Relaxed point defects in SiGaSeAs (R3m)

Each is one defect in a periodic cell, named by the atoms that it adds and removes. Nearby atoms may have rearranged, and its site needn't be the most stable one. Unless it was free, the lattice is the bulk crystal's, which may come from another functional.

One interstitial Ga atom (As12Ga13Se12Si12, charge +2, atomic moments summing to 0.6 μB), relaxed in r2SCAN+rVV10:
49
Lattice="-7.4068 2.1382 -7.978 -1.8517 -7.4836 -7.978 -9.2585 1.0691 7.978" pbc="T T T"
Ga -9.272 -5.367 -13.569
Se -11.109 -4.254 -12.404
Se -7.428 -4.3 -12.371
As -3.71 -6.475 -9.15
As -7.467 0.02 -9.152
As -9.304 -3.198 -9.145
As -5.554 -3.211 -9.114
As -12.968 -3.133 -8.795
Si -7.446 -4.297 -8.125
Si -9.214 -1.119 -7.986
Si -14.879 -4.309 -7.95
Si -11.046 -4.301 -7.941
Si -12.972 -1.067 -7.582
Ga -7.595 -4.383 -5.753
Ga -3.522 -4.384 -5.774
Ga -5.561 -0.893 -5.77
Ga -9.251 -1.089 -5.577
Ga -14.817 -4.291 -5.535
Ga -11.109 -4.287 -5.532
Ga -12.956 -1.074 -5.225
Se -5.555 -3.227 -4.999
Se -7.399 -6.385 -4.402
Se -9.23 -3.22 -4.389
Se -1.904 -3.206 -4.412
Se -3.727 -0.057 -4.43
Se -7.382 -0.033 -4.423
Se -12.964 -3.291 -4.293
Se -14.88 0.03 -4.294
Se -11.021 0.054 -4.33
Ga -5.596 -3.209 -2.506
As -11.048 -2.125 -1.169
As -5.574 1.03 -1.16
As -12.928 1.112 -1.164
As -9.283 -5.358 -1.077
As -9.255 1.075 -1.082
As -7.363 -2.177 -0.816
As -3.781 -2.174 -0.839
Si -12.915 -3.241 -0.167
Si -14.825 0.042 -0.165
Si -9.326 -3.258 0.04
Si -11.122 -0.011 -0.043
Si -0.035 -0.029 -0.025
Si -7.398 0.063 0.036
Si -3.717 0.07 -0.008
Ga -11.12 -0.017 2.355
Ga -7.416 -0.001 2.446
Ga -3.708 0.015 2.394
Ga -9.276 -3.217 2.453
Se -9.291 1.05 3.578

One interstitial Ga atom (As12Ga13Se12Si12, charge -2, atomic moments summing to 0.5 μB), loosely relaxed in r2SCAN+rVV10:
49
Lattice="-7.4068 2.1382 -7.978 -1.8517 -7.4836 -7.978 -9.2585 1.0691 7.978" pbc="T T T"
Ga -9.271 -5.424 -13.529
Se -11.123 -4.261 -12.373
Se -7.388 -4.235 -12.379
As -12.93 -3.167 -9.186
As -7.181 0.119 -9.172
As -3.795 -6.527 -9.079
As -5.519 -3.293 -9.064
As -9.234 -3.119 -9.112
Si -14.772 -4.255 -8.105
Si -11.101 -4.242 -8.112
Si -3.719 -4.417 -8.002
Si -7.435 -4.227 -7.998
Si -10.238 -1.558 -7.627
Ga -8.798 1.058 -7.541
Ga -14.89 -4.263 -5.72
Ga -11.097 -4.17 -5.715
Ga -12.929 -1.059 -5.693
Ga -5.554 -1.025 -5.655
Ga -3.703 -4.288 -5.613
Ga -7.436 -4.228 -5.603
Ga -9.296 -0.892 -5.554
Se -12.974 -3.184 -4.52
Se -5.546 -3.196 -4.46
Se -14.806 0.037 -4.468
Se -3.687 0.033 -4.498
Se -7.446 -6.365 -4.438
Se -9.277 -3.165 -4.435
Se -1.865 -3.17 -4.429
Se -11.2 0.083 -4.376
Se -7.364 -0.068 -4.306
As -9.245 -5.291 -1.122
As -11.146 -2.209 -1.08
As -7.512 -2.096 -1.108
As -3.804 -2.063 -1.143
As -12.944 1.019 -1.104
As -9.305 1.032 -1.144
As -5.705 1.152 -1.12
Si -5.614 -3.19 -0.107
Si -14.809 -0.052 -0.055
Si -11.113 -0.053 -0.061
Si -3.86 0.105 -0.069
Si -9.274 -3.201 0.003
Si -7.481 0.024 -0.042
Si -15.423 2.623 0.399
Ga -11.095 0.018 2.326
Ga -3.712 0.04 2.334
Ga -9.267 -3.18 2.39
Ga -7.435 0.045 2.354
Se -9.279 1.144 3.488

One interstitial Ga atom (As12Ga13Se12Si12, charge -4, atomic moments summing to 0.4 μB), loosely relaxed in r2SCAN+rVV10:
49
Lattice="-7.4068 2.1382 -7.978 -1.8517 -7.4836 -7.978 -9.2585 1.0691 7.978" pbc="T T T"
Ga -9.289 -5.412 -13.473
Se -7.347 -4.205 -12.361
Se -11.111 -4.219 -12.315
As -12.941 -3.18 -9.187
As -3.811 -6.502 -9.056
As -9.262 -3.105 -9.087
As -7.253 0.166 -9.098
As -5.543 -3.262 -9.031
Si -14.801 -4.262 -8.109
Si -11.119 -4.25 -8.141
Si -3.759 -4.41 -7.992
Si -7.44 -4.221 -7.993
Si -5.623 -1.101 -7.992
Si -10.409 -1.678 -7.582
Ga -8.892 1.079 -7.433
Ga -11.076 -4.128 -5.755
Ga -14.912 -4.278 -5.737
Ga -12.845 -1.084 -5.728
Ga -9.153 -0.904 -5.678
Ga -7.416 -4.275 -5.607
Ga -3.712 -4.279 -5.603
Ga -5.613 -0.979 -5.619
Se -7.38 -6.423 -4.462
Se -12.974 -3.199 -4.546
Se -5.557 -3.181 -4.458
Se -3.67 0.026 -4.506
Se -14.76 0.057 -4.498
Se -9.249 -3.204 -4.445
Se -1.839 -3.163 -4.448
Se -11.126 0.014 -4.392
Se -7.314 -0.017 -4.172
As -9.335 1.011 -1.172
As -5.744 1.209 -1.201
As -9.27 -5.283 -1.094
As -11.163 -2.218 -1.064
As -7.513 -2.096 -1.118
As -3.758 -2.096 -1.127
As -12.993 1.01 -1.078
Si -5.59 -3.205 -0.131
Si -11.134 -0.058 -0.077
Si -7.479 0.039 -0.095
Si -3.925 0.125 -0.11
Si -9.273 -3.181 0.003
Si -15.463 2.658 0.451
Ga -3.578 -0.056 2.271
Ga -11.075 0.024 2.307
Ga -7.378 0.056 2.308
Ga -9.223 -3.17 2.388
Se -9.246 1.139 3.441

One interstitial Si atom (As12Ga12Se12Si13, charge +4), loosely relaxed in r2SCAN+rVV10:
49
Lattice="-7.4068 2.1382 -7.978 -1.8517 -7.4836 -7.978 -9.2585 1.0691 7.978" pbc="T T T"
Ga -9.275 -5.363 -13.574
Se -11.122 -4.274 -12.404
Se -7.425 -4.297 -12.4
As -3.7 -6.45 -9.163
As -9.26 -3.21 -9.162
As -7.439 0.022 -9.166
As -5.537 -3.2 -9.123
As -12.977 -3.086 -8.745
Si -7.401 -4.273 -8.101
Si -14.92 -4.327 -8.001
Si -11.026 -4.311 -8.013
Si -9.192 -1.126 -8.04
Si -12.976 -1.066 -7.472
Ga -7.566 -4.366 -5.715
Ga -3.536 -4.378 -5.718
Ga -5.566 -0.909 -5.726
Ga -14.821 -4.286 -5.554
Ga -11.144 -4.274 -5.579
Ga -9.27 -1.071 -5.603
Ga -12.961 -1.076 -5.097
Se -5.562 -3.225 -4.75
Se -9.266 -3.211 -4.452
Se -7.41 -6.412 -4.444
Se -1.866 -3.211 -4.428
Se -7.407 -0.029 -4.437
Se -3.718 -0.041 -4.437
Se -12.975 -3.319 -4.289
Se -14.903 0.039 -4.283
Se -11.007 0.062 -4.319
Si -5.564 -3.213 -2.309
As -11.076 -2.124 -1.19
As -12.934 1.089 -1.189
As -5.56 1.077 -1.192
As -9.311 -5.375 -1.128
As -9.279 1.06 -1.142
As -7.313 -2.207 -0.788
As -3.825 -2.188 -0.773
Si -12.925 -3.23 -0.13
Si -14.816 0.028 -0.137
Si -11.128 -0.015 -0.055
Si -9.348 -3.276 -0.025
Si -0.049 -0.034 -0.035
Si -7.387 0.089 -0.042
Si -3.719 0.108 -0.049
Ga -11.127 -0.02 2.342
Ga -9.248 -3.221 2.421
Ga -7.406 -0.036 2.397
Ga -3.707 -0.005 2.38
Se -9.268 1.054 3.498

One interstitial Si atom (As12Ga12Se12Si13, charge -2), loosely relaxed in r2SCAN+rVV10:
49
Lattice="-7.4068 2.1382 -7.978 -1.8517 -7.4836 -7.978 -9.2585 1.0691 7.978" pbc="T T T"
Ga -9.207 -5.398 -13.525
Se -11.085 -4.261 -12.444
Se -7.322 -4.188 -12.399
As -13.06 -3.2 -9.19
As -9.313 -3.188 -9.153
As -3.677 -6.422 -9.001
As -5.603 -3.135 -8.998
As -7.414 0.042 -8.964
Si -11.163 -4.243 -8.137
Si -3.782 -4.276 -7.972
Si -18.427 -4.236 -7.966
Si -14.846 -4.237 -8.038
Si -7.481 -4.236 -8.014
Si -5.588 -1.011 -7.891
Si -10.461 -1.554 -7.784
Si -9.021 0.142 -7.202
Ga -12.576 -1.139 -5.93
Ga -11.054 -4.21 -5.748
Ga -7.391 -4.263 -5.635
Ga -14.793 -4.219 -5.648
Ga -3.667 -4.24 -5.594
Ga -5.531 -0.982 -5.482
Ga -8.921 -0.921 -5.132
Se -12.898 -3.151 -4.568
Se -14.648 0.008 -4.611
Se -7.368 -6.417 -4.51
Se -3.573 0.059 -4.456
Se -9.229 -3.241 -4.406
Se -5.546 -3.198 -4.431
Se -1.794 -3.156 -4.446
Se -11.09 -0.008 -4.296
Se -7.079 0.175 -3.98
As -4.002 -2.144 -1.436
As -7.654 -2.03 -1.221
As -9.322 1.071 -1.18
As -9.242 -5.266 -1.12
As -11.215 -2.155 -1.096
As -13.021 1.082 -1.062
As -5.483 1.122 -1.083
Si -5.769 -3.126 -0.272
Si -11.131 -0.004 -0.078
Si -7.412 0.082 -0.138
Si -9.341 -3.153 -0.033
Si -3.601 -0.209 -0.025
Ga -3.633 -0.105 2.344
Ga -11.038 0.029 2.309
Ga -7.355 0.006 2.256
Ga -9.173 -3.149 2.354
Se -9.186 1.099 3.453

One interstitial Si atom (As12Ga12Se12Si13, charge -4), loosely relaxed in r2SCAN+rVV10:
49
Lattice="-7.4068 2.1382 -7.978 -1.8517 -7.4836 -7.978 -9.2585 1.0691 7.978" pbc="T T T"
Ga -9.387 -5.069 -13.76
Se -7.462 -4.244 -12.462
Se -11.151 -4.232 -12.286
As -3.561 -6.608 -9.362
As -9.419 -3.173 -9.183
As -13.015 -3.269 -9.051
As -7.323 -0.216 -9.006
As -5.591 -3.328 -8.949
Si -7.621 -4.357 -8.16
Si -7.426 1.973 -8.119
Si -14.831 -4.354 -7.956
Si -11.149 -4.288 -7.997
Si -9.236 -1.14 -7.911
Si -5.562 -1.245 -7.819
Si -4.841 -4.406 -6.969
Ga -5.52 -6.656 -5.988
Ga -7.436 -3.828 -5.825
Ga -14.854 -4.313 -5.577
Ga -11.112 -4.193 -5.597
Ga -12.935 -0.966 -5.648
Ga -6.092 -1.661 -5.515
Ga -9.405 -0.939 -5.527
Ga -3.918 -3.913 -4.861
Se -7.403 -6.09 -4.567
Se -11.223 0.268 -4.573
Se -13.017 -3.132 -4.486
Se -14.819 0.105 -4.533
Se -7.49 0.113 -4.524
Se -9.396 -3.084 -4.365
Se -3.752 0.023 -4.445
Se -1.719 -3.075 -4.262
Se -5.546 -2.924 -3.501
As -5.581 0.973 -1.29
As -9.236 -5.422 -1.073
As -11.129 -2.192 -1.099
As -3.602 -2.206 -1.092
As -7.429 -2.184 -1.041
As -12.999 0.964 -0.981
As -9.308 1.033 -1.049
Si -3.633 -0.018 -0.213
Si -5.527 -3.225 -0.056
Si -7.381 -0.024 -0.074
Si -9.32 -3.258 -0.02
Si -11.122 -0.093 0.052
Si -12.015 -3.978 0.324
Ga -9.334 -3.165 2.347
Ga -7.314 0.156 2.309
Ga -11.158 0.072 2.443
Se -9.21 1.128 3.504

One interstitial Si atom (As12Ga12Se12Si13, charge +1, atomic moments summing to 0.4 μB), loosely relaxed in r2SCAN+rVV10:
49
Lattice="-7.4068 2.1382 -7.978 -1.8517 -7.4836 -7.978 -9.2585 1.0691 7.978" pbc="T T T"
Ga -9.221 -5.37 -13.515
Se -11.079 -4.268 -12.378
Se -7.393 -4.235 -12.376
As -12.956 -3.217 -9.103
As -9.24 -3.203 -9.059
As -5.565 -3.241 -9.114
As -7.403 -0.009 -9.035
As -3.687 -6.469 -8.925
Si -14.828 -4.28 -8.05
Si -11.103 -4.282 -8.014
Si -7.397 -4.294 -7.988
Si -9.202 -1.109 -7.915
Si -7.35 2.103 -7.927
Ga -14.85 -4.209 -5.661
Ga -7.404 -4.285 -5.584
Ga -3.746 -4.294 -5.615
Ga -11.125 -4.231 -5.612
Ga -5.54 -1.137 -5.606
Ga -12.944 -1.047 -5.618
Ga -9.207 -1.084 -5.523
Se -12.981 -3.188 -4.457
Se -1.878 -3.13 -4.501
Se -3.692 0.054 -4.489
Se -7.441 -6.408 -4.378
Se -9.261 -3.242 -4.395
Se -5.551 -3.24 -4.374
Se -14.808 -0.005 -4.425
Se -11.098 -0.016 -4.399
Se -7.348 -0.022 -4.372
Si -1.893 -1.034 -2.618
As -11.112 -2.147 -1.165
As -12.998 1.072 -1.156
As -9.283 -5.344 -1.112
As -7.416 -2.136 -1.125
As -9.21 1.093 -1.138
As -5.539 1.05 -1.076
As -3.653 -2.122 -0.949
Si -11.113 0.015 -0.166
Si -9.273 -3.204 -0.05
Si -5.602 -3.241 -0.045
Si -12.964 -3.139 -0.049
Si -14.738 -0.09 -0.002
Si -7.408 -0.009 -0.026
Si -3.736 0.012 0.095
Ga -11.163 0.045 2.196
Ga -9.242 -3.2 2.355
Ga -7.39 -0.02 2.376
Ga -3.712 0.009 2.48
Se -9.31 1.053 3.499

One interstitial Si atom (As12Ga12Se12Si13, charge +3, atomic moments summing to 0.6 μB), relaxed in r2SCAN+rVV10:
49
Lattice="-7.4068 2.1382 -7.978 -1.8517 -7.4836 -7.978 -9.2585 1.0691 7.978" pbc="T T T"
Ga -9.271 -5.369 -13.574
Se -11.114 -4.263 -12.415
Se -7.423 -4.3 -12.39
As -3.705 -6.464 -9.162
As -9.279 -3.204 -9.161
As -7.458 0.018 -9.162
As -5.547 -3.207 -9.129
As -12.966 -3.117 -8.764
Si -7.423 -4.279 -8.111
Si -14.908 -4.318 -7.979
Si -11.021 -4.307 -7.966
Si -9.201 -1.13 -8.006
Si -12.98 -1.063 -7.529
Ga -3.532 -4.377 -5.756
Ga -5.562 -0.911 -5.753
Ga -7.574 -4.368 -5.73
Ga -14.815 -4.288 -5.551
Ga -9.258 -1.089 -5.584
Ga -11.116 -4.281 -5.547
Ga -12.959 -1.071 -5.162
Se -5.548 -3.227 -4.87
Se -7.405 -6.4 -4.424
Se -9.242 -3.219 -4.402
Se -1.887 -3.208 -4.423
Se -7.39 -0.035 -4.432
Se -3.723 -0.046 -4.44
Se -12.967 -3.302 -4.296
Se -14.895 0.034 -4.292
Se -11.013 0.057 -4.327
Si -5.579 -3.214 -2.363
As -11.063 -2.121 -1.184
As -12.937 1.099 -1.179
As -5.569 1.06 -1.176
As -9.302 -5.367 -1.111
As -9.267 1.072 -1.11
As -7.353 -2.185 -0.802
As -3.798 -2.181 -0.806
Si -12.922 -3.234 -0.156
Si -14.825 0.03 -0.155
Si -11.127 -0.01 -0.05
Si -9.347 -3.273 0.01
Si -0.043 -0.034 -0.032
Si -7.392 0.086 0.003
Si -3.72 0.095 -0.032
Ga -11.121 -0.018 2.348
Ga -9.269 -3.22 2.435
Ga -7.416 -0.017 2.423
Ga -3.708 0.005 2.384
Se -9.281 1.051 3.547

One interstitial Si atom (As12Ga12Se12Si13, charge -1, atomic moments summing to 0.5 μB), loosely relaxed in r2SCAN+rVV10:
49
Lattice="-7.4068 2.1382 -7.978 -1.8517 -7.4836 -7.978 -9.2585 1.0691 7.978" pbc="T T T"
Ga -9.226 -5.355 -13.578
Se -11.078 -4.246 -12.439
Se -7.349 -4.205 -12.418
As -13.011 -3.215 -9.151
As -9.288 -3.216 -9.138
As -5.58 -3.142 -9.052
As -3.683 -6.382 -9.045
As -7.411 0.062 -9.023
Si -11.129 -4.349 -8.156
Si -14.831 -4.253 -8.037
Si -7.435 -4.246 -8.024
Si -3.742 -4.25 -8.003
Si -5.586 -1.024 -7.941
Si -10.414 -1.742 -7.608
Si -9.084 0.208 -7.341
Ga -11.074 -4.172 -5.766
Ga -12.84 -1.062 -5.716
Ga -7.369 -4.257 -5.637
Ga -14.799 -4.228 -5.644
Ga -3.671 -4.235 -5.618
Ga -5.529 -1.012 -5.539
Ga -9.096 -0.919 -5.227
Se -7.384 -6.39 -4.474
Se -12.917 -3.175 -4.515
Se -1.807 -3.161 -4.46
Se -3.611 0.045 -4.463
Se -14.748 0.05 -4.519
Se -9.225 -3.215 -4.444
Se -5.529 -3.188 -4.428
Se -11.151 0.038 -4.3
Se -7.176 0.134 -4.144
As -3.808 -2.151 -1.251
As -7.48 -2.089 -1.168
As -9.289 0.992 -1.203
As -9.211 -5.264 -1.141
As -11.158 -2.147 -1.12
As -13.005 1.079 -1.088
As -5.502 1.116 -1.118
Si -9.274 -3.153 -0.055
Si -5.611 -3.201 -0.125
Si -11.124 -0.015 -0.079
Si -7.385 0.041 -0.115
Si -11.022 -6.342 -0.039
Si -3.638 -0.071 -0.013
Ga -9.21 -3.16 2.338
Ga -11.049 0.034 2.312
Ga -7.375 0.048 2.286
Ga -3.651 -0.036 2.365
Se -9.213 1.132 3.457

One interstitial Si atom (As12Ga12Se12Si13, charge -3, atomic moments summing to 0.5 μB), loosely relaxed in r2SCAN+rVV10:
49
Lattice="-7.4068 2.1382 -7.978 -1.8517 -7.4836 -7.978 -9.2585 1.0691 7.978" pbc="T T T"
Ga -9.413 -4.984 -13.791
Se -7.472 -4.222 -12.474
Se -11.157 -4.196 -12.249
As -3.569 -6.639 -9.381
As -13.031 -3.286 -9.066
As -9.386 -3.225 -9.135
As -7.314 -0.233 -9.038
As -5.624 -3.333 -8.9
Si -7.429 1.955 -8.138
Si -14.857 -4.361 -7.982
Si -11.165 -4.309 -8.002
Si -7.606 -4.337 -7.99
Si -9.261 -1.141 -7.993
Si -5.602 -1.258 -7.793
Si -4.869 -4.532 -7.008
Ga -5.503 -6.842 -5.935
Ga -12.927 -0.965 -5.669
Ga -14.846 -4.213 -5.609
Ga -11.087 -4.187 -5.604
Ga -7.315 -3.993 -5.58
Ga -9.341 -0.951 -5.598
Ga -5.696 -1.091 -5.387
Ga -3.921 -3.925 -4.96
Se -11.169 0.24 -4.601
Se -7.403 -6.269 -4.508
Se -12.99 -3.117 -4.472
Se -14.817 0.075 -4.53
Se -7.521 0.234 -4.512
Se -9.344 -3.066 -4.373
Se -3.726 0.085 -4.41
Se -1.755 -3.086 -4.235
Se -5.752 -2.901 -3.752
As -3.682 -2.227 -1.16
As -5.594 1.023 -1.237
As -9.255 -5.422 -1.096
As -11.151 -2.21 -1.098
As -7.45 -2.173 -1.064
As -9.336 1.016 -1.061
As -13.037 0.932 -0.952
Si -3.658 -0.031 -0.238
Si -5.572 -3.243 -0.077
Si -7.4 -0.022 -0.075
Si -9.327 -3.263 -0.035
Si -11.142 -0.111 0.055
Si -12.01 -4.014 0.303
Ga -9.342 -3.147 2.338
Ga -7.36 0.114 2.304
Ga -11.114 0.045 2.444
Se -9.215 1.143 3.531

One interstitial As atom (As13Ga12Se12Si12, charge +1), relaxed in r2SCAN+rVV10:
49
Lattice="-7.4068 2.1382 -7.978 -1.8517 -7.4836 -7.978 -9.2585 1.0691 7.978" pbc="T T T"
Ga -9.253 -5.33 -13.582
Se -7.411 -4.292 -12.384
Se -11.091 -4.423 -12.247
As -5.913 -3.034 -9.522
As -3.76 -6.592 -9.281
As -13.006 -3.204 -9.065
As -9.327 -3.19 -9.069
As -7.421 0.091 -9.071
Si -7.428 -4.247 -8.085
Si -5.59 -1.111 -8.053
Si -14.844 -4.268 -7.978
Si -11.155 -4.258 -7.977
Si -9.276 -1.029 -8.041
As -3.565 -3.187 -6.912
Ga -7.306 -4.238 -5.652
Ga -9.235 -1.035 -5.652
Ga -14.805 -4.262 -5.59
Ga -11.071 -4.242 -5.592
Ga -5.53 -1.149 -5.645
Ga -12.926 -1.048 -5.619
Ga -3.487 -4.28 -4.818
Se -7.353 -6.364 -4.46
Se -9.187 -3.17 -4.483
Se -11.077 0.022 -4.454
Se -7.369 -0.002 -4.483
Se -3.717 -0.005 -4.457
Se -12.942 -3.181 -4.429
Se -14.72 0.057 -4.416
Se -5.598 -3.176 -4.234
Se -1.584 -3.069 -4.003
As -9.269 -5.287 -1.067
As -7.473 -2.122 -1.051
As -3.764 -2.14 -1.121
As -12.955 1.074 -1.055
As -9.253 1.108 -1.087
As -5.602 1.072 -1.127
As -11.131 -2.108 -0.859
Si -13.369 -3.267 -0.777
Si -3.756 -0.007 -0.067
Si -11.135 -6.339 -0.019
Si -5.594 -3.209 -0.025
Si -7.43 0.024 -0.001
Si -9.243 -3.228 0.117
Si -11.069 0.116 0.072
Ga -3.681 0.029 2.344
Ga -7.375 0.056 2.385
Ga -9.231 -3.163 2.531
Ga -11.023 0.02 2.512
Se -9.165 1.154 3.622

One interstitial As atom (As13Ga12Se12Si12, charge +3), loosely relaxed in r2SCAN+rVV10:
49
Lattice="-7.4068 2.1382 -7.978 -1.8517 -7.4836 -7.978 -9.2585 1.0691 7.978" pbc="T T T"
Si -9.179 -5.31 -15.777
Ga -9.219 -5.334 -13.392
Se -11.09 -4.225 -12.315
Se -7.349 -4.226 -12.335
As -5.589 -3.244 -9.164
As -12.964 -3.222 -9.122
As -9.256 -3.165 -9.072
As -3.707 -6.529 -8.837
As -7.494 0.033 -8.824
Si -14.828 -4.283 -8.055
Si -11.105 -4.285 -8.04
Si -7.419 -4.285 -8.002
Si -9.253 -1.167 -7.765
Ga -3.747 -4.351 -5.688
Ga -5.608 -1.095 -5.674
Ga -7.426 -4.295 -5.594
Ga -14.824 -4.203 -5.648
Ga -11.099 -4.226 -5.626
Ga -12.93 -1.035 -5.614
Ga -9.238 -1.097 -5.382
Se -1.885 -3.148 -4.616
Se -3.68 0.006 -4.591
Se -12.958 -3.191 -4.476
Se -5.532 -3.215 -4.5
Se -14.804 0.011 -4.445
Se -7.469 -6.385 -4.339
Se -9.255 -3.279 -4.348
Se -11.132 -0.011 -4.33
Se -7.331 -0.022 -4.334
As -1.845 -1.138 -2.576
As -11.076 -2.165 -1.232
As -7.411 -2.14 -1.16
As -12.98 1.109 -1.237
As -9.199 1.102 -1.196
As -9.301 -5.368 -1.112
As -5.523 1.052 -1.088
As -3.623 -2.093 -0.813
Si -12.94 -3.141 -0.153
Si -11.102 0.01 -0.249
Si -5.623 -3.255 -0.073
Si -9.257 -3.218 -0.074
Si -14.726 -0.054 -0.132
Si -7.412 -0.01 -0.062
Si -3.783 0.045 0.2
Ga -11.123 0.037 2.106
Ga -9.206 -3.218 2.34
Ga -7.362 -0.014 2.346
Ga -3.727 0.023 2.586
Se -9.313 1.036 3.428

One interstitial As atom (As13Ga12Se12Si12, charge -1), loosely relaxed in r2SCAN+rVV10:
49
Lattice="-7.4068 2.1382 -7.978 -1.8517 -7.4836 -7.978 -9.2585 1.0691 7.978" pbc="T T T"
Ga -8.942 -5.272 -12.869
Se -11.099 -4.27 -12.235
Se -7.058 -4.104 -11.946
As -3.987 -6.391 -9.349
As -9.311 -3.221 -9.127
As -7.452 0.03 -9.13
As -12.992 -3.188 -9.006
As -5.521 -3.109 -9.046
Si -7.415 -4.206 -8.065
Si -9.288 -1.064 -8.104
Si -3.721 -4.376 -8.028
Si -11.116 -4.284 -8.006
Si -5.618 -0.985 -7.963
Si -14.774 -4.238 -7.829
Ga -7.344 -4.251 -5.67
Ga -9.206 -0.986 -5.714
Ga -3.613 -4.372 -5.635
Ga -11.013 -4.245 -5.617
Ga -5.504 -1.055 -5.586
Ga -12.912 -1.011 -5.583
Ga -14.728 -4.215 -5.423
Se -7.251 -6.381 -4.527
Se -9.167 -3.16 -4.476
Se -5.479 -3.217 -4.482
Se -11.025 0.059 -4.491
Se -1.811 -3.209 -4.435
Se -12.802 -3.144 -4.391
Se -3.667 -0.005 -4.369
Se -7.367 -0.095 -4.323
Se -14.691 0.102 -4.35
As -5.777 1.168 -1.173
As -7.359 -2.057 -1.073
As -3.783 -2.123 -1.144
As -9.346 1.05 -1.055
As -11.077 -2.159 -0.996
As -12.982 1.141 -0.985
As -9.227 -5.317 -0.878
Si -3.895 0.091 -0.201
Si -5.566 -3.176 0.007
Si -11.167 -0.013 0.043
Si -7.474 0.059 0.015
Si -9.131 -3.136 0.06
Si -1.233 -0.516 0.238
As -10.827 -5.33 0.947
Ga -3.435 -0.036 2.16
Ga -11.055 0.026 2.424
Ga -7.317 0.064 2.404
Ga -9.143 -3.203 2.487
Se -9.192 1.12 3.578

One interstitial As atom (As13Ga12Se12Si12, charge -3), loosely relaxed in r2SCAN+rVV10:
49
Lattice="-7.4068 2.1382 -7.978 -1.8517 -7.4836 -7.978 -9.2585 1.0691 7.978" pbc="T T T"
Ga -9.339 -5.2 -13.712
Se -7.456 -4.246 -12.466
Se -11.123 -4.281 -12.289
As -3.569 -6.594 -9.341
As -9.434 -3.12 -9.194
As -13.006 -3.224 -9.062
As -5.602 -3.243 -8.96
As -7.326 -0.162 -9.023
Si -7.637 -4.284 -8.174
Si -14.828 -4.31 -7.973
Si -11.151 -4.255 -8.007
Si -9.25 -1.077 -7.942
Si -5.552 -1.163 -7.835
As -4.828 -4.474 -6.998
Ga -7.455 -3.797 -5.835
Ga -13.007 -0.994 -5.666
Ga -14.86 -4.322 -5.591
Ga -11.13 -4.207 -5.61
Ga -6.094 -1.657 -5.544
Ga -9.364 -0.982 -5.548
Ga -3.917 -3.997 -4.82
Se -7.401 -6.102 -4.58
Se -13.023 -3.137 -4.486
Se -3.781 0.012 -4.455
Se -14.855 0.091 -4.53
Se -7.486 0.082 -4.476
Se -11.234 0.177 -4.502
Se -9.397 -3.112 -4.372
Se -1.742 -3.098 -4.32
Se -5.548 -2.987 -3.532
As -5.561 1.024 -1.223
As -9.231 -5.39 -1.109
As -11.096 -2.156 -1.144
As -7.384 -2.122 -1.079
As -3.609 -2.091 -1.073
As -9.295 1.07 -1.062
As -12.98 1.015 -1.005
Si -9.259 -3.208 -0.078
Si -5.505 -3.177 -0.073
Si -7.385 0.015 -0.054
Si -3.619 0.087 -0.101
Si -16.67 3.09 -0.13
Si -11.108 -0.063 0.027
Si -11.949 -3.939 0.28
Ga -9.363 -3.197 2.288
Ga -7.35 0.147 2.332
Ga -3.724 0.249 2.282
Ga -11.187 0.077 2.42
Se -9.247 1.124 3.51

One interstitial As atom (As13Ga12Se12Si12, charge +2, atomic moments summing to 0.5 μB), loosely relaxed in r2SCAN+rVV10:
49
Lattice="-7.4068 2.1382 -7.978 -1.8517 -7.4836 -7.978 -9.2585 1.0691 7.978" pbc="T T T"
Ga -9.207 -5.388 -13.46
Se -7.374 -4.219 -12.383
Se -11.054 -4.25 -12.343
As -12.941 -3.216 -9.157
As -5.564 -3.255 -9.14
As -9.228 -3.193 -9.059
As -7.374 -0.037 -9.017
As -3.696 -6.551 -8.77
Si -14.826 -4.264 -8.109
Si -11.1 -4.283 -8.04
Si -7.39 -4.304 -7.987
Si -7.287 2.057 -7.869
Si -9.125 -1.147 -7.835
Ga -3.73 -4.333 -5.659
Ga -14.845 -4.146 -5.727
Ga -5.596 -1.14 -5.651
Ga -7.42 -4.297 -5.575
Ga -11.104 -4.231 -5.636
Ga -12.933 -1.038 -5.634
Ga -9.205 -1.094 -5.451
Se -3.735 0.083 -4.667
Se -1.907 -3.117 -4.56
Se -12.973 -3.189 -4.5
Se -14.804 0.007 -4.455
Se -9.262 -3.258 -4.368
Se -5.53 -3.246 -4.437
Se -11.114 -0.04 -4.359
Se -7.485 -6.386 -4.31
Se -7.332 -0.041 -4.326
As -2.123 -0.97 -2.531
As -11.084 -2.158 -1.22
As -12.983 1.076 -1.193
As -9.195 1.096 -1.183
As -9.308 -5.347 -1.141
As -7.42 -2.131 -1.147
As -5.509 1.031 -1.066
As -3.592 -2.089 -0.756
Si -11.092 0.012 -0.212
Si -5.617 -3.258 -0.087
Si -12.935 -3.153 -0.117
Si -9.271 -3.213 -0.066
Si -14.731 -0.082 -0.05
Si -7.409 -0.007 -0.037
Si -3.786 0.045 0.256
Ga -11.141 0.056 2.145
Ga -9.248 -3.183 2.346
Ga -7.397 0.004 2.373
Ga -3.738 0.024 2.628
Se -9.331 1.069 3.461
